Relaxed surfaces of CoNi7 (Fm-3m)

Miller indices refer to the conventional cell with roughly a = 7.0 Å. A slab's termination, or an adsorbate's site, needn't be the most stable one. Unless it was free, the lattice is the bulk crystal's, which may come from another functional.

A (111) slab (2 Co and 14 Ni atoms, net moment 13.2 μB), relaxed in RPBE with the first 8 atoms held:
16
Lattice="5.0254 0 0 -2.5127 4.3521 0 0 0 20.1748" pbc="T T F"
Ni 1.248 0.721 5.798
Ni 3.777 0.721 5.798
Ni 0 2.901 5.782
Ni 2.513 2.911 5.798
Co 0 0 7.812
Ni 2.513 0 7.812
Ni -1.256 2.176 7.812
Ni 1.256 2.176 7.812
Ni 0 1.448 9.865
Ni 2.513 1.451 9.86
Ni -1.259 3.628 9.865
Ni 1.259 3.628 9.865
Ni 1.258 0.726 11.883
Ni 3.768 0.726 11.883
Co 0 2.901 11.876
Ni 2.513 2.9 11.883

A (111) slab (2 Co and 14 Ni atoms, net moment 13.2 μB), relaxed in RPBE with the first 8 atoms held:
16
Lattice="5.0254 0 0 -2.5127 4.3521 0 0 0 20.1748" pbc="T T F"
Ni 1.257 0.726 5.792
Ni 3.768 0.726 5.792
Co 0 2.901 5.798
Ni 2.513 2.901 5.792
Ni 0 1.451 7.812
Ni 2.513 1.451 7.812
Ni -1.256 3.627 7.812
Ni 1.256 3.627 7.812
Co 0 0 9.899
Ni 2.513 0 9.853
Ni -1.257 2.176 9.853
Ni 1.257 2.176 9.853
Ni 1.251 0.722 11.88
Ni 3.775 0.722 11.88
Ni 0 2.901 11.886
Ni 2.513 2.908 11.88

A (111) slab with H added as an adsorbate (2 Co, 1 H and 14 Ni atoms, net moment 14 μB), relaxed in RPBE with the first 8 atoms held:
17
Lattice="5.0254 0 0 -2.5127 4.3521 0 0 0 20.1748" pbc="T T F"
Ni 1.248 0.721 5.798
Ni 3.777 0.721 5.798
Ni 0 2.901 5.782
Ni 2.513 2.911 5.798
Co 0 0 7.812
Ni 2.513 0 7.812
Ni -1.256 2.176 7.812
Ni 1.256 2.176 7.812
Ni -0.001 1.448 9.864
Ni 2.512 1.45 9.881
Ni -1.259 3.627 9.864
Ni 1.257 3.627 9.864
Ni 1.26 0.728 11.918
Ni 3.761 0.728 11.918
Co -0.002 2.9 11.86
Ni 2.511 2.893 11.918
H 2.511 4.351 12.828

A (111) slab with H added as an adsorbate (2 Co, 1 H and 14 Ni atoms, net moment 13.9 μB), relaxed in RPBE with the first 8 atoms held:
17
Lattice="5.0254 0 0 -2.5127 4.3521 0 0 0 20.1748" pbc="T T F"
Ni 1.257 0.726 5.792
Ni 3.768 0.726 5.792
Co 0 2.901 5.798
Ni 2.513 2.901 5.792
Ni 0 1.451 7.812
Ni 2.513 1.451 7.812
Ni -1.256 3.627 7.812
Ni 1.256 3.627 7.812
Ni 1.258 2.175 9.85
Ni 3.767 2.175 9.85
Co 2.513 4.35 9.899
Ni 0 4.352 9.874
Ni 1.257 0.719 11.915
Ni 3.768 0.719 11.915
Ni 0 2.91 11.918
Ni 2.512 2.909 11.876
H -0.001 1.454 12.827

A (111) slab with H added as an adsorbate (2 Co, 1 H and 14 Ni atoms, net moment 14 μB), relaxed in RPBE with the first 8 atoms held:
17
Lattice="5.0254 0 0 -2.5127 4.3521 0 0 0 20.1748" pbc="T T F"
Ni 1.248 0.721 5.798
Ni 3.777 0.721 5.798
Ni 0 2.901 5.782
Ni 2.513 2.911 5.798
Co 0 0 7.812
Ni 2.513 0 7.812
Ni -1.256 2.176 7.812
Ni 1.256 2.176 7.812
Ni -0.001 1.449 9.865
Ni 2.514 1.45 9.856
Ni -1.255 3.626 9.881
Ni 1.257 3.629 9.865
Ni 1.257 0.717 11.914
Ni 3.771 0.724 11.874
Co -0.005 2.904 11.91
Ni 2.521 2.905 11.914
H 1.296 2.153 12.844

A (111) slab with OH added as an adsorbate (2 Co, 1 H, 14 Ni and 1 O atoms, net moment 13.9 μB), relaxed in RPBE with the first 8 atoms held:
18
Lattice="5.0254 0 0 -2.5127 4.3521 0 0 0 20.1748" pbc="T T F"
Ni 1.248 0.721 5.798
Ni 3.777 0.721 5.798
Ni 0 2.901 5.782
Ni 2.513 2.911 5.798
Co 0 0 7.812
Ni 2.513 0 7.812
Ni -1.256 2.176 7.812
Ni 1.256 2.176 7.812
Ni 2.514 1.452 9.845
Ni -0.01 1.454 9.855
Ni -1.258 3.617 9.855
Ni 1.254 3.626 9.914
Ni 1.231 0.711 11.798
Ni 3.733 0.665 11.941
Co 0.005 2.904 11.941
Ni 2.443 2.901 11.941
O 3.752 2.166 13.287
H 3.752 2.164 14.257

A (111) slab with OH added as an adsorbate (2 Co, 1 H, 14 Ni and 1 O atoms, net moment 14 μB), relaxed in RPBE with the first 8 atoms held:
18
Lattice="5.0254 0 0 -2.5127 4.3521 0 0 0 20.1748" pbc="T T F"
Ni 1.248 0.721 5.798
Ni 3.777 0.721 5.798
Ni 0 2.901 5.782
Ni 2.513 2.911 5.798
Co 0 0 7.812
Ni 2.513 0 7.812
Ni -1.256 2.176 7.812
Ni 1.256 2.176 7.812
Ni 2.513 1.425 9.87
Ni 0 1.454 9.862
Ni -1.25 3.625 9.864
Ni 1.249 3.625 9.864
Ni 2.512 2.893 11.804
Ni 1.272 0.702 11.941
Ni 3.753 0.702 11.942
Co 0 2.948 11.944
O 0 1.484 13.318
H -0.001 1.502 14.288

A (111) slab with OH added as an adsorbate (2 Co, 1 H, 14 Ni and 1 O atoms, net moment 13.9 μB), relaxed in RPBE with the first 8 atoms held:
18
Lattice="5.0254 0 0 -2.5127 4.3521 0 0 0 20.1748" pbc="T T F"
Ni 1.257 0.726 5.792
Ni 3.768 0.726 5.792
Co 0 2.901 5.798
Ni 2.513 2.901 5.792
Ni 0 1.451 7.812
Ni 2.513 1.451 7.812
Ni -1.256 3.627 7.812
Ni 1.256 3.627 7.812
Ni 1.256 2.172 9.839
Ni -1.248 2.17 9.854
Ni 0.034 4.333 9.911
Co 2.513 4.351 9.88
Ni 1.262 0.708 11.816
Ni 2.468 2.925 11.825
Ni 3.751 0.726 11.977
Ni -0.017 2.907 11.993
O -0.644 1.805 13.513
H 0.061 1.39 14.043
